Relaxed crystal structures

SrPbHf2O6 (Pmn21), relaxed in PBE:
{"group": "Pmn2_1", "cell": {"a": 8.243, "b": 5.861, "c": 5.844}, "sites": [["Sr", "2a", 0, 0.7812, 0.004], ["Pb", "2a", 0, 0.2419, 0.5171], ["Hf", "4b", 0.7508, 0.7436, 0.5104], ["O", "2a", 0, 0.23, 0.0731], ["O", "2a", 0, 0.7566, 0.4392], ["O", "4b", 0.785, 0.028, 0.7324], ["O", "4b", 0.7133, 0.4668, 0.294]]}

SrAu2O2 (I41/amd), relaxed in PBE:
{"group": "I4_1/amd", "origin": 2, "cell": {"a": 5.96, "c": 10.266}, "sites": [["Sr", "4a", 0, 0.75, 0.125], ["Au", "8d", 0, 0, 0.5], ["O", "8e", 0, 0.25, 0.6376]]}

Sr2LuTaO6 (P21/c), relaxed in PBE:
{"group": "P2_1/n", "cell": {"a": 5.812, "b": 5.876, "c": 8.248, "beta": 89.85}, "sites": [["Sr", "4e", 0.9926, 0.0332, 0.2503], ["Lu", "2b", 0.5, 0, 0], ["Ta", "2c", 0, 0.5, 0], ["O", "4e", 0.0762, 0.4793, 0.2371], ["O", "4e", 0.7264, 0.2982, 0.0388], ["O", "4e", 0.1997, 0.2258, 0.9582]]}

SrLu2PtO6 (P21), relaxed in PBE:
{"group": "P2_1", "cell": {"a": 5.548, "b": 5.832, "c": 8.096, "beta": 89.51}, "sites": [["Lu", "2a", 0.7377, 0.07, 0.0024], ["Sr", "2a", 0.7655, 0.9516, 0.501], ["Lu", "2a", 0.2547, 0.0037, 0.7474], ["Pt", "2a", 0.7596, 0.4994, 0.7636], ["O", "2a", 0.8795, 0.4433, 0.9962], ["O", "2a", 0.6737, 0.5282, 0.5161], ["O", "2a", 0.4594, 0.3091, 0.8274], ["O", "2a", 0.0699, 0.6759, 0.7268], ["O", "2a", 0.9265, 0.1991, 0.72], ["O", "2a", 0.5724, 0.7991, 0.8247]]}

SrHgHf2O6 (R32), relaxed in PBE:
{"group": "R32", "cell": {"a": 5.747, "c": 14.392}, "sites": [["Sr", "3a", 0, 0, 0], ["Hg", "3b", 0, 0, 0.5], ["Hf", "6c", 0, 0, 0.2523], ["O", "9d", 0.571, 0, 0], ["O", "9e", 0.4027, 0, 0.5]]}

SrPb2WO6 (P21/c), relaxed in PBE:
{"group": "P2_1/n", "cell": {"a": 5.724, "b": 6.383, "c": 8.569, "beta": 90.79}, "sites": [["Pb", "4e", 0.9953, 0.0479, 0.2746], ["Sr", "2b", 0.5, 0, 0], ["W", "2c", 0, 0.5, 0], ["O", "4e", 0.089, 0.4415, 0.217], ["O", "4e", 0.7092, 0.3398, 0.0232], ["O", "4e", 0.1669, 0.253, 0.9347]]}
